Relaxed structures: C2/m Sr2Ru3O10(100) on P63/mmc Mg(10-11)

4 cells of Sr2Ru3O10(100) on 8 of Mg(10-11), with [02-1] along [1-210]; the film is strained by +5.0% and −2.3% in the plane and −0.7% along its normal. The learned potential PET-MAD placed the film on the substrate, for up to three pairs of terminations. DFT then relaxed up to 6 Å on each side of the interface, with the rest of the substrate held and the rest of the film rigid, and the same atoms of each slab alone.

The interface (80 Mg, 120 O, 36 Ru and 24 Sr atoms), relaxed in r2SCAN+rVV10:
260
Lattice="12.567 0 0 -6.2835 11.8023 0 0 0 40.32" pbc="T T F"
Mg 0.004 1.499 7.408
Mg 3.146 1.499 7.408
Mg 6.287 1.499 7.408
Mg 9.429 1.499 7.408
Mg -1.567 7.4 7.408
Mg 1.575 7.4 7.408
Mg 4.717 7.4 7.408
Mg 7.858 7.4 7.408
Mg 0.004 4.687 7.753
Mg 3.145 4.687 7.753
Mg 6.287 4.687 7.753
Mg 9.429 4.687 7.753
Mg -4.709 10.588 7.753
Mg -1.567 10.588 7.753
Mg 1.575 10.588 7.753
Mg 4.716 10.588 7.753
Mg 1.575 2.832 9.79
Mg 4.716 2.832 9.79
Mg 7.858 2.832 9.79
Mg 11 2.832 9.79
Mg -3.138 8.733 9.79
Mg 0.004 8.733 9.79
Mg 3.145 8.733 9.79
Mg 6.287 8.733 9.79
Mg 0.001 0.087 10.211
Mg 3.143 0.087 10.211
Mg 6.285 0.087 10.211
Mg 9.426 0.087 10.211
Mg -1.57 5.988 10.211
Mg 1.572 5.988 10.211
Mg 4.714 5.988 10.211
Mg 7.856 5.988 10.211
Mg 0 4.136 12.218
Mg 3.142 4.136 12.218
Mg 6.284 4.136 12.218
Mg 9.425 4.136 12.218
Mg -4.713 10.037 12.218
Mg -1.571 10.037 12.218
Mg 1.571 10.037 12.218
Mg 4.713 10.037 12.218
Mg 1.571 1.394 12.62
Mg 4.713 1.394 12.62
Mg 7.854 1.394 12.62
Mg 10.996 1.394 12.62
Mg -3.142 7.295 12.62
Mg 0 7.295 12.62
Mg 3.142 7.295 12.62
Mg 6.284 7.295 12.62
Mg -3.02 11.311 14.519
Mg 4.567 5.448 14.567
Mg 3.098 11.18 14.556
Mg 6.332 11.222 14.607
Mg 7.994 5.408 14.729
Mg -1.544 5.662 14.731
Mg 1.542 5.718 14.802
Mg 8.993 2.434 14.989
Mg 3.102 2.792 15.038
Mg -1.32 8.768 15.018
Mg 0.066 11.635 14.981
Mg 0.084 2.9 15.105
Mg 6.071 2.902 15.091
Mg 4.602 8.58 15.118
Mg 7.988 8.582 15.219
Mg 1.59 9.008 16.297
Mg 10.949 0.933 16.571
Mg 1.748 0.667 16.703
Mg 6.125 6.516 16.716
Mg 10.407 3.815 16.925
Mg 2.198 4.611 17.685
Mg -2.466 7.652 17.687
Mg 5.572 10.356 17.671
Mg 7.036 1.8 17.753
O 1.619 9.173 18.237
O 4.304 11.779 18.229
O 2.53 0.473 18.451
O 6.008 6.295 18.6
Mg 3.932 1.897 18.735
Mg 2.615 10.812 18.748
O 5.778 2.774 18.848
O 10.728 3.348 18.776
O 1.206 5.708 18.891
O -1.196 6.908 18.907
O -3.606 8.656 18.88
O 3.231 3.7 19.04
O 7.939 0.69 19.052
Mg -0.676 4.997 19.104
Mg 0.709 7.608 19.058
Mg 7.211 7.791 19.116
Mg 5.096 4.624 19.199
O 6.328 9.549 19.25
Mg 9.825 1.575 19.322
Mg -4.224 10.511 19.295
Sr -0.729 10.728 19.394
Sr 8.435 4.718 19.471
Sr 0.647 1.799 19.64
Sr 4.061 7.871 19.616
O 4.562 0.96 20.404
O 3.131 10.037 20.549
O 0.14 3.924 20.628
O -0.165 8.684 20.638
O 7.876 6.729 20.669
O 8.925 2.765 20.787
O -2.183 5.25 20.787
O 4.42 5.693 20.835
O 2.124 7.361 20.845
O -2.617 10.26 20.804
O 6.655 4.274 20.931
O 11.25 1.379 20.968
Ru 5.63 2.632 21.025
Ru 1.202 5.599 21.032
Ru -1.213 6.905 21.023
Ru -3.462 8.474 21.015
O -4.986 11.532 20.953
Ru -1.715 3.357 21.1
Ru 7.801 0.99 21.188
Ru 3.245 3.83 21.162
Ru 1.528 9.245 21.326
O 0.639 11.052 21.299
Ru 3.062 0.317 21.426
O 2.256 2.151 21.4
Ru 6.658 9.624 21.365
Ru 6.195 6.119 21.488
Ru 3.845 11.688 21.477
O 5.517 7.99 21.556
O 5.347 10.696 22.1
O -2.256 7.767 22.344
O 6.703 1.921 22.431
O -0.032 6.215 22.405
O 4.499 3.256 22.494
O 2.266 4.879 22.454
O -4.66 8.861 22.496
O 8.902 0.522 22.699
O -1.589 3.277 22.96
O 3.454 0.028 23.123
Sr 8.403 3.977 23.129
O 1.681 8.977 23.101
Sr -1.052 10.005 23.14
Sr 0.224 1.391 23.23
O 6.498 5.857 23.195
Sr 3.482 7.111 23.169
Sr 4.212 1.829 24.639
Sr -0.501 4.78 24.639
Sr 7.354 7.73 24.639
Sr 2.641 10.681 24.639
O 1.612 2.821 24.653
O 9.467 5.772 24.653
O 4.754 8.723 24.653
O 0.042 11.673 24.653
O 7.84 2.754 25.046
O 3.127 5.704 25.046
O -1.586 8.655 25.046
O 6.269 11.605 25.046
O 10.169 1.189 25.308
O 5.456 4.14 25.308
O 0.744 7.09 25.308
O -3.969 10.041 25.308
O 2.146 0.892 26.398
O -0.217 2.233 26.439
O 10 3.842 26.398
O 7.637 5.184 26.439
O 5.288 6.793 26.398
O 2.924 8.134 26.439
O 0.575 9.743 26.398
O -1.788 11.085 26.439
Ru 11.476 0.477 26.511
Ru 8.986 2.136 26.488
Ru 1.591 2.783 26.5
Ru 6.764 3.428 26.511
Ru 4.274 5.087 26.488
Ru 9.445 5.733 26.5
Ru 2.051 6.378 26.511
Ru -0.439 8.037 26.488
Ru 4.733 8.684 26.5
Ru -2.661 9.329 26.511
Ru -5.152 10.988 26.488
Ru 0.02 11.635 26.5
O 8.107 0.377 26.558
O 5.751 1.72 26.595
O 3.395 3.327 26.558
O 1.039 4.671 26.595
O -1.318 6.278 26.558
O -3.674 7.621 26.595
O 6.536 9.229 26.558
O 4.181 10.572 26.595
O 10.286 1.417 27.693
O 5.573 4.368 27.693
O 0.861 7.319 27.693
O -3.852 10.269 27.693
O 7.912 2.809 27.953
O 3.2 5.759 27.953
O -1.513 8.71 27.953
O 6.341 11.66 27.953
O 1.558 2.729 28.345
O 9.412 5.679 28.345
O 4.699 8.63 28.345
O -0.013 11.58 28.345
Sr 3.676 0.781 28.355
Sr -1.037 3.732 28.355
Sr 6.817 6.682 28.355
Sr 2.105 9.633 28.355
Sr 7.986 1.182 29.726
Sr 3.273 4.132 29.726
Sr -1.439 7.083 29.726
Sr 6.415 10.034 29.726
O 5.332 2.296 29.771
O 0.619 5.247 29.771
O -4.094 8.197 29.771
O 3.761 11.148 29.771
O -1.007 1.907 30.134
O 6.848 4.858 30.134
O 2.135 7.809 30.134
O -2.578 10.759 30.134
O 1.352 0.425 30.421
O 9.206 3.376 30.421
O 4.493 6.327 30.421
O -0.219 9.277 30.421
O 3.505 1.519 31.194
O -1.208 4.47 31.194
O 6.647 7.42 31.194
O 1.934 10.371 31.194
O 5.949 0.196 31.314
O 1.236 3.147 31.314
O 9.09 6.097 31.314
O 4.378 9.048 31.314
Ru 5.394 2.096 31.545
Ru 0.681 5.047 31.545
Ru -4.031 7.998 31.545
Ru 3.823 10.948 31.545
Ru 0.178 1.465 31.583
Ru 10.586 2.722 31.608
Ru 8.032 4.415 31.583
Ru 5.874 5.673 31.608
Ru 3.319 7.366 31.583
Ru 1.161 8.623 31.608
Ru -1.393 10.316 31.583
Ru -3.552 11.574 31.608
O 9.521 1.014 31.814
O 7.189 2.578 31.795
O 4.809 3.965 31.814
O 2.477 5.528 31.795
O 0.096 6.915 31.814
O -2.236 8.479 31.795
O -4.617 9.866 31.814
O 5.618 11.43 31.795
O 1.547 0.785 32.812
O 9.402 3.736 32.812
O 4.689 6.687 32.812
O -0.024 9.637 32.812
O -0.795 2.247 33.031
O 7.059 5.198 33.031
O 2.347 8.148 33.031
O -2.366 11.099 33.031
Sr 7.515 0.073 33.118
Sr 2.802 3.024 33.118
Sr -1.91 5.974 33.118
Sr 5.944 8.925 33.118
O 5.011 1.75 33.251
O 0.299 4.701 33.251
O 8.153 7.651 33.251
O 3.441 10.602 33.251

The strained slab of C2/m Sr2Ru3O10(100) alone (120 O, 36 Ru and 24 Sr atoms), relaxed in r2SCAN+rVV10:
180
Lattice="12.567 0 0 -6.2835 11.8023 0 0 0 26.88" pbc="T T F"
O 2.666 0.928 6.649
O -2.045 3.876 6.647
O 5.809 6.828 6.648
O 1.095 9.779 6.647
Sr 0.24 2.485 6.735
Sr 8.093 5.438 6.734
Sr 3.382 8.388 6.734
Sr -1.332 11.339 6.734
O 6.232 1.869 6.849
O 1.52 4.819 6.85
O -3.193 7.77 6.849
O 4.662 10.721 6.85
O 8.613 0.493 7.172
O 3.9 3.443 7.173
O -0.812 6.394 7.172
O 7.042 9.345 7.173
O 0.532 0.139 8.216
O 10.889 1.652 8.173
O 8.387 3.09 8.214
O 6.177 4.603 8.173
O 3.674 6.041 8.215
O 1.464 7.554 8.172
O -1.038 8.991 8.214
O -3.248 10.504 8.173
Ru 7.399 1.358 8.349
Ru 5.251 2.748 8.287
Ru 2.687 4.308 8.35
Ru 0.539 5.698 8.286
Ru -2.026 7.259 8.349
Ru -4.174 8.649 8.286
Ru 5.828 10.209 8.35
Ru 3.681 11.599 8.286
Ru 2.385 0.561 8.362
Ru 10.239 3.512 8.36
Ru 5.527 6.463 8.361
Ru 0.814 9.413 8.36
O 4.361 1.06 8.577
O 1.744 2.535 8.553
O -0.352 4.011 8.576
O 9.598 5.485 8.551
O 7.503 6.961 8.576
O 4.885 8.436 8.553
O 2.79 9.912 8.575
O 0.173 11.387 8.552
O 8.753 0.675 9.529
O 4.041 3.626 9.53
O -0.672 6.576 9.529
O 7.183 9.527 9.53
O 6.383 2.275 9.763
O 1.67 5.226 9.763
O -3.042 8.176 9.762
O 4.812 11.126 9.763
O 2.5 0.569 10.145
O 10.355 3.519 10.144
O 5.643 6.469 10.145
O 0.93 9.42 10.144
Sr -0.1 1.708 10.181
Sr 7.756 4.658 10.18
Sr 3.042 7.609 10.181
Sr -1.669 10.559 10.18
O 6.132 0.194 11.634
Sr 4.019 2.152 11.62
O 1.42 3.144 11.634
Sr -0.694 5.102 11.62
O 9.274 6.095 11.634
Sr 7.161 8.053 11.62
O 4.561 9.046 11.634
Sr 2.448 11.004 11.62
O 12.36 0.126 12.027
O 7.647 3.077 12.027
O 2.934 6.027 12.027
O -1.778 8.978 12.027
O 9.976 1.512 12.288
O 5.263 4.462 12.288
O 0.551 7.413 12.288
O -4.162 10.364 12.288
O 1.953 1.214 13.379
O -0.41 2.556 13.419
O 9.807 4.165 13.379
O 7.445 5.506 13.419
O 5.095 7.115 13.379
O 2.732 8.457 13.419
O 0.382 10.066 13.379
O -1.981 11.408 13.419
Ru 6.111 0.155 13.48
O 7.914 0.7 13.538
Ru 11.284 0.8 13.492
Ru 8.794 2.459 13.468
Ru 1.398 3.106 13.48
O 3.202 3.65 13.538
Ru 6.571 3.751 13.492
Ru 4.081 5.41 13.468
Ru 9.253 6.056 13.48
O -1.511 6.601 13.538
Ru 1.859 6.701 13.492
Ru -0.632 8.36 13.468
Ru 4.54 9.007 13.48
O 6.344 9.551 13.538
Ru -2.854 9.652 13.492
Ru -5.344 11.311 13.468
O 5.559 2.043 13.575
O 0.846 4.994 13.575
O -3.867 7.944 13.575
O 3.988 10.895 13.575
O 10.093 1.74 14.674
O 5.381 4.691 14.674
O 0.668 7.641 14.674
O -4.045 10.592 14.674
O 12.432 0.181 14.933
O 7.72 3.131 14.933
O 3.007 6.082 14.933
O -1.706 9.033 14.933
O 6.077 0.101 15.326
Sr 3.483 1.104 15.335
O 1.365 3.052 15.326
Sr -1.23 4.054 15.335
O 9.219 6.002 15.326
Sr 6.625 7.005 15.335
O 4.507 8.953 15.326
Sr 1.912 9.956 15.335
Sr 7.793 1.504 16.706
Sr 3.081 4.455 16.706
Sr -1.632 7.406 16.706
Sr 6.222 10.356 16.706
O 5.139 2.619 16.752
O 0.426 5.57 16.752
O -4.286 8.52 16.752
O 3.568 11.471 16.752
O 11.368 2.23 17.115
O 6.655 5.181 17.115
O 1.942 8.131 17.115
O -2.77 11.082 17.115
O 1.159 0.748 17.402
O 9.013 3.699 17.402
O 4.3 6.649 17.402
O -0.412 9.6 17.402
O 3.312 1.842 18.174
O -1.4 4.792 18.174
O 6.454 7.743 18.174
O 1.741 10.694 18.174
O 5.756 0.519 18.295
O 1.043 3.47 18.295
O 8.898 6.42 18.295
O 4.185 9.371 18.295
Ru 5.201 2.419 18.525
Ru 0.489 5.37 18.525
Ru -4.224 8.32 18.525
Ru 3.63 11.271 18.525
Ru 2.539 0.094 18.588
Ru -0.015 1.787 18.564
Ru 10.394 3.045 18.588
Ru 7.839 4.738 18.564
Ru 5.681 5.995 18.588
Ru 3.127 7.689 18.564
Ru 0.968 8.946 18.588
Ru -1.586 10.639 18.564
O 9.329 1.337 18.794
O 6.997 2.901 18.775
O 4.616 4.287 18.794
O 2.284 5.851 18.775
O -0.097 7.238 18.794
O -2.429 8.802 18.775
O -4.809 10.189 18.794
O 5.426 11.752 18.775
O 1.355 1.108 19.793
O 9.209 4.059 19.793
O 4.496 7.009 19.793
O -0.216 9.96 19.793
O -0.988 2.57 20.011
O 6.867 5.521 20.011
O 2.154 8.471 20.011
O -2.559 11.422 20.011
Sr 7.322 0.396 20.098
Sr 2.61 3.347 20.098
Sr -2.103 6.297 20.098
Sr 5.751 9.248 20.098
O 4.819 2.073 20.232
O 0.106 5.024 20.232
O 7.961 7.974 20.232
O 3.248 10.925 20.232
